Relaxed surfaces of CaRh3Ge2 (Imma)

Miller indices refer to the conventional cell with roughly a = 7.3 Å, b = 9.8 Å, c = 5.7 Å. A slab's termination, or an adsorbate's site, needn't be the most stable one. Unless it was free, the lattice is the bulk crystal's, which may come from another functional.

A (101) slab (12 Ca, 24 Ge and 36 Rh atoms), relaxed in r2SCAN:
72
Lattice="9.2605 0 0 0 9.7901 0 0 0 28.462" pbc="T T F"
Rh 2.528 7.343 8.02
Ge 4.075 5.522 8.338
Ge 4.075 9.163 8.338
Ge 8.643 0.784 8.422
Ge 8.643 4.111 8.422
Rh 6.386 0.007 8.845
Ca 3.465 2.448 8.831
Rh 6.386 4.888 8.845
Rh 1.642 5.041 8.829
Ca 8.311 7.343 8.825
Rh 1.642 9.644 8.829
Rh 0.633 2.448 9.756
Rh 5.048 7.343 9.762
Ca 6.783 2.448 10.693
Rh 8.804 4.904 10.737
Rh 8.804 9.781 10.737
Rh 4.246 0.014 10.755
Rh 4.246 4.881 10.755
Ca 2.165 7.343 10.893
Ge 6.538 5.803 11.035
Ge 6.538 8.882 11.035
Ge 1.899 0.725 11.054
Ge 1.899 4.17 11.054
Rh 3.406 2.448 11.924
Rh 8.204 7.343 12.081
Ge 5.057 0.892 12.936
Ge 5.057 4.003 12.936
Ge 0.44 5.6 12.943
Ge 0.44 9.085 12.943
Ca 0.19 2.448 13.183
Rh 7.354 4.901 13.198
Rh 7.354 9.784 13.198
Rh 2.805 4.901 13.253
Ca 4.864 7.343 13.261
Rh 2.805 9.784 13.253
Rh 1.648 7.343 14.198
Rh 6.485 2.448 14.264
Rh 5.327 0.006 15.209
Ca 3.268 2.448 15.201
Rh 5.327 4.889 15.209
Rh 0.778 0.006 15.264
Rh 0.778 4.889 15.264
Ca 7.942 7.343 15.279
Ge 7.692 0.705 15.52
Ge 7.692 4.19 15.52
Ge 3.075 5.787 15.526
Ge 3.075 8.898 15.526
Rh 9.189 2.448 16.381
Rh 4.727 7.343 16.538
Ge 1.595 0.908 17.427
Ge 1.595 3.987 17.427
Ge 6.233 5.62 17.408
Ge 6.233 9.065 17.408
Ca 5.967 2.448 17.569
Rh 8.589 0.009 17.725
Rh 3.886 4.909 17.707
Rh 8.589 4.886 17.725
Rh 3.886 9.776 17.707
Ca 1.349 7.343 17.769
Rh 3.085 2.448 18.7
Rh 7.499 7.343 18.706
Rh 6.49 0.146 19.633
Ca 9.082 2.448 19.637
Rh 6.49 4.749 19.633
Rh 1.746 4.902 19.617
Ca 4.667 7.343 19.631
Rh 1.746 9.783 19.617
Ge 8.75 5.679 20.04
Ge 8.75 9.006 20.04
Ge 4.057 0.627 20.124
Ge 4.057 4.268 20.124
Rh 5.604 2.448 20.442

A (101) slab (6 Ca, 12 Ge and 18 Rh atoms), relaxed in r2SCAN with the first 12 atoms held:
36
Lattice="6.738 0 0 -0.3743 6.7276 0 0 0 27.531" pbc="T T F"
Rh 0.615 4.212 11.991
Ge 2.917 4.231 12.922
Ge 0.506 6.511 12.922
Rh 1.912 2.021 13.239
Rh 5.094 5.385 13.239
Ca 5.093 1.823 13.25
Rh 2.607 6.318 14.231
Rh 0.495 0.523 15.223
Rh 3.677 3.887 15.223
Ca 0.495 4.085 15.212
Ge 2.672 1.677 15.54
Ge 4.708 6.124 15.54
Rh 3.599 0.243 8.085
Ge 5.977 0.085 8.3
Ge 3.309 2.608 8.3
Rh 1.311 1.158 8.846
Ca 0.68 4.281 8.839
Rh 4.265 4.737 8.846
Rh 5.292 2.033 9.782
Rh 2.879 3.07 10.728
Rh 6.087 6.409 10.728
Ca 2.891 6.618 10.889
Ge 0.71 1.938 11.04
Ge 5.078 4.18 11.04
Rh 4.977 1.7 16.484
Ge 0.546 1.724 17.384
Ge 4.873 4.004 17.384
Rh 2.718 2.86 17.737
Ca 2.315 6.009 17.742
Rh 5.886 6.236 17.737
Rh 0.248 3.824 18.763
Rh 1.209 1.293 19.632
Ca 4.948 1.67 19.61
Rh 4.406 4.643 19.632
Ge 2.314 3.507 20.06
Ge -0.183 5.87 20.06

A (011) slab (6 Ca, 12 Ge and 18 Rh atoms), relaxed in r2SCAN with the first 12 atoms held:
36
Lattice="6.738 0 0 -2.7539 6.1495 0 0 0 28.4648" pbc="T T F"
Ca 0.87 3.802 12.412
Rh 2.286 0.95 12.564
Rh 4.051 3.675 12.564
Ca 5.468 0.823 12.717
Ge -1.499 5.337 13.978
Ge 3.046 2.392 14.391
Rh 3.356 0.009 15.015
Rh 0.869 1.371 15.015
Rh 5.348 3.083 15.015
Rh 3.088 4.796 15.015
Ge 0.912 3.775 15.639
Ge 5.457 0.83 16.053
Rh -0.337 1.999 7.672
Rh 2.022 5.64 7.672
Ca 3.306 2.224 7.848
Ca -1.695 5.464 8.016
Ge 0.834 3.825 8.777
Ge 5.522 0.788 9.532
Rh 1.077 1.662 10.102
Rh -1.229 3.263 10.092
Rh 2.907 4.488 10.102
Rh 0.504 5.937 10.092
Ge 3.384 2.173 10.797
Ge -1.691 5.461 11.107
Ca -1.501 5.338 17.281
Ca 3.078 2.371 17.501
Rh -0.08 2.536 17.485
Rh 1.637 5.186 17.485
Ge 5.545 0.773 18.798
Ge 0.768 3.868 19.383
Rh 3.453 0.21 19.918
Rh 0.88 1.396 19.921
Rh 5.204 2.912 19.918
Rh 3.07 4.776 19.921
Ge -1.37 5.253 20.392
Ge 2.932 2.466 20.546

A (010) slab (6 Ca, 12 Ge and 18 Rh atoms), relaxed in r2SCAN with the first 12 atoms held:
36
Lattice="5.6629 0 0 0 7.3273 0 0 0 28.0459" pbc="T T F"
Ca 1.592 0 12.405
Rh 4.247 1.832 12.405
Ca 1.24 3.664 12.405
Rh 4.247 5.495 12.405
Ge 4.486 0 14.064
Ge 4.008 3.664 14.064
Rh 2.831 1.623 14.853
Rh 0 2.041 14.853
Rh 0 5.287 14.853
Rh 2.831 5.704 14.853
Ge 1.177 0 15.641
Ge 1.655 3.664 15.641
Rh 1.416 1.832 7.505
Rh 1.416 5.495 7.505
Ca 4.113 0 7.766
Ca 4.382 3.664 7.766
Ge 1.253 0 9.03
Ge 1.578 3.664 9.03
Rh 2.829 1.685 9.96
Rh 0.002 1.979 9.96
Rh 0.002 5.348 9.96
Rh 2.829 5.643 9.96
Ge 4.427 0 10.798
Ge 4.068 3.664 10.798
Ca 4.062 0 17.239
Ca 4.432 3.664 17.239
Rh 1.416 1.832 17.305
Rh 1.416 5.495 17.305
Ge 1.165 0 19.004
Ge 1.667 3.664 19.004
Rh 2.864 1.588 19.704
Rh 5.631 2.075 19.704
Rh 5.631 5.252 19.704
Rh 2.864 5.739 19.704
Ge 4.548 0 20.3
Ge 3.946 3.664 20.3

A (121) slab (16 Ca, 32 Ge and 48 Rh atoms), relaxed in r2SCAN:
96
Lattice="9.2605 0 0 2.3348 13.2722 0 0 0 28.2405" pbc="T T F"
Ge 5.204 1.871 7.719
Ge 6.274 10.111 7.934
Rh 6.49 12.711 7.943
Rh 7.423 2.653 8.483
Ge 9.851 3.438 8.501
Ca 8.509 6.452 8.483
Rh 4.046 9.417 8.527
Rh 8.581 9.711 8.549
Ge 11 10.109 8.492
Ca 9.514 12.831 8.526
Rh 3.014 2.687 8.556
Rh 2.22 5.208 9.265
Ge 2.588 0.47 9.357
Ge 3.813 7.17 9.367
Rh 3.359 11.868 9.351
Rh 6.184 8.206 9.732
Rh 1.515 8.06 9.844
Rh 0.407 1.413 9.895
Ca 5.433 4.415 10.047
Rh 4.965 1.296 10.064
Ca 6.715 11.387 10.472
Ge 7.329 1.813 10.689
Rh 8.664 3.927 10.696
Ge 8.447 8.588 10.659
Rh 9.986 10.601 10.794
Ge 9.999 5.98 10.995
Ge 11.205 12.693 11.105
Ca 2.426 3.141 11.531
Ca 3.632 9.775 11.53
Rh 7.652 6.407 11.617
Rh 3.025 6.359 11.672
Rh 4.293 13.139 11.721
Ge 5.344 7.117 11.79
Rh 8.851 13.046 11.846
Ge 4.22 0.625 12.319
Rh 5.823 2.434 12.488
Rh 6.828 8.968 12.504
Ge 7.383 4.293 12.84
Ge 8.541 10.81 12.807
Rh 5.064 5.032 13.156
Rh 9.692 5.014 13.2
Ca 10.197 8.177 13.304
Rh 6.276 11.706 13.307
Rh 10.818 11.663 13.277
Ca 9.039 1.574 13.449
Ge 2.751 5.433 13.944
Ge 3.911 12.005 13.888
Rh 4.187 7.545 13.959
Rh 2.739 0.847 14.281
Ge 4.175 2.959 14.296
Ge 5.349 9.66 14.353
Ca 7.147 6.818 14.791
Ca 5.989 0.216 14.937
Rh 2.984 9.958 14.933
Rh 6.495 3.378 15.04
Rh 7.703 10.001 14.964
Rh 1.862 3.361 15.085
Ge 8.803 4.099 15.401
Ge 9.98 10.855 15.434
Rh 2.432 12.697 15.737
Rh 1.103 5.958 15.752
Ge 2.706 7.768 15.922
Rh 9.671 8.619 16.394
Ge 1.582 1.276 16.451
Rh 4.968 8.526 16.519
Rh 3.901 2.033 16.568
Rh 8.534 1.986 16.623
Ca 4.5 5.252 16.709
Ca 5.629 11.89 16.711
Ge 7.316 8.971 17.135
Ge 6.188 2.412 17.245
Rh 8.535 11.064 17.447
Rh 7.522 4.465 17.545
Ge 8.857 6.579 17.552
Ge 10.074 13.077 17.581
Ca 2.546 10.278 17.768
Ca 1.493 3.977 18.194
Rh 1.961 7.097 18.176
Rh 6.518 6.979 18.345
Rh 5.411 0.332 18.396
Rh 0.742 0.186 18.509
Ge 3.113 1.223 18.874
Ge 4.338 7.923 18.883
Rh 5.902 9.797 18.889
Rh 4.706 3.185 18.976
Ge 6.335 4.954 19.739
Rh 3.912 5.706 19.685
Ca 9.007 8.834 19.714
Ge 7.521 11.555 19.748
Rh 9.94 11.953 19.692
Rh 5.215 12.247 19.714
Ca 7.678 1.94 19.757
Rh 8.764 5.739 19.758
Rh 2.77 8.954 20.297
Ge 2.986 11.554 20.307
Ge 1.722 6.521 20.521

A (130) slab (16 Ca, 32 Ge and 48 Rh atoms), relaxed in r2SCAN:
96
Lattice="5.6629 0 0 0 24.0634 0 0 0 26.9443" pbc="T T F"
Rh 4.231 20.097 7.535
Ge 1.421 2.274 8.124
Ge 4.002 14.283 8.069
Ge 4.261 22.387 8.157
Ge 1.157 10.44 8.356
Ca 1.393 18.734 8.425
Rh 2.902 0.358 8.468
Rh 5.563 0.395 8.458
Ca 4.448 6.2 8.499
Rh 2.751 12.28 8.532
Rh 0.049 12.57 8.468
Rh 1.422 4.437 9.088
Rh 4.21 16.389 9.125
Ge 4.218 18.81 9.477
Ge 1.643 6.873 9.602
Rh 2.774 9.118 9.59
Ge 1.383 22.927 9.55
Ge 4.402 10.945 9.662
Rh 0.03 8.752 9.751
Ca 1.397 14.986 9.823
Rh 2.865 20.979 9.8
Rh 5.593 20.951 9.818
Ca 4.153 2.796 9.916
Rh 1.396 1.336 10.522
Rh 4.242 13.546 10.489
Ge 3.984 7.595 11.102
Rh 0.024 5.832 11.155
Rh 2.806 17.778 11.199
Rh 5.651 17.803 11.201
Ca 4.307 23.606 11.219
Ge 1.182 3.65 11.331
Rh 2.859 5.432 11.308
Ca 1.463 11.731 11.286
Ge 4.247 15.764 11.431
Ge 1.403 19.782 11.399
Rh 4.249 9.883 11.931
Rh 1.405 22.148 11.892
Ge 4.249 12.276 12.539
Ca 1.336 8.328 12.606
Rh 2.819 2.533 12.723
Ge 1.406 16.301 12.655
Ca 4.169 20.295 12.687
Ge 1.65 0.368 12.765
Ge 4.463 4.342 12.796
Rh 2.827 14.291 12.826
Rh 5.658 14.285 12.835
Rh 5.643 2.148 12.857
Rh 4.256 6.775 13.398
Rh 1.407 18.562 13.546
Rh 2.835 11.045 14.119
Rh 0.005 11.051 14.109
Ge 1.2 20.994 14.148
Rh 0.02 23.188 14.087
Ge 4.013 0.905 14.179
Rh 2.844 22.803 14.221
Ca 1.494 5.041 14.258
Ge 4.257 9.035 14.289
Ca 4.327 17.009 14.339
Ge 1.414 13.06 14.406
Rh 1.413 15.453 15.014
Rh 4.258 3.188 15.052
Ge 4.26 5.554 15.545
Ge 1.416 9.572 15.513
Rh 2.804 19.904 15.636
Ge 4.481 21.686 15.613
Ca 1.356 1.73 15.725
Rh 0.012 7.534 15.743
Rh 2.857 7.558 15.745
Ca 4.199 13.605 15.659
Ge 1.679 17.741 15.842
Rh 5.639 19.504 15.789
Rh 4.266 24 16.422
Rh 1.42 11.79 16.455
Ca 1.509 22.54 17.029
Rh 0.07 4.385 17.126
Rh 2.798 4.358 17.144
Ca 4.266 10.35 17.121
Rh 5.632 16.584 17.193
Ge 1.261 14.391 17.282
Ge 4.02 18.463 17.342
Ge 4.279 2.409 17.394
Rh 2.889 16.218 17.354
Ge 1.445 6.526 17.467
Rh 1.453 8.947 17.819
Rh 4.241 20.899 17.856
Rh 2.912 13.056 18.413
Ca 1.215 19.137 18.446
Rh 0.1 0.878 18.487
Rh 2.761 0.914 18.477
Ca 4.27 6.602 18.519
Rh 5.613 12.766 18.476
Ge 4.506 14.896 18.588
Ge 1.402 2.949 18.788
Ge 4.242 23.062 18.82
Ge 1.661 11.053 18.875
Rh 1.432 5.239 19.409
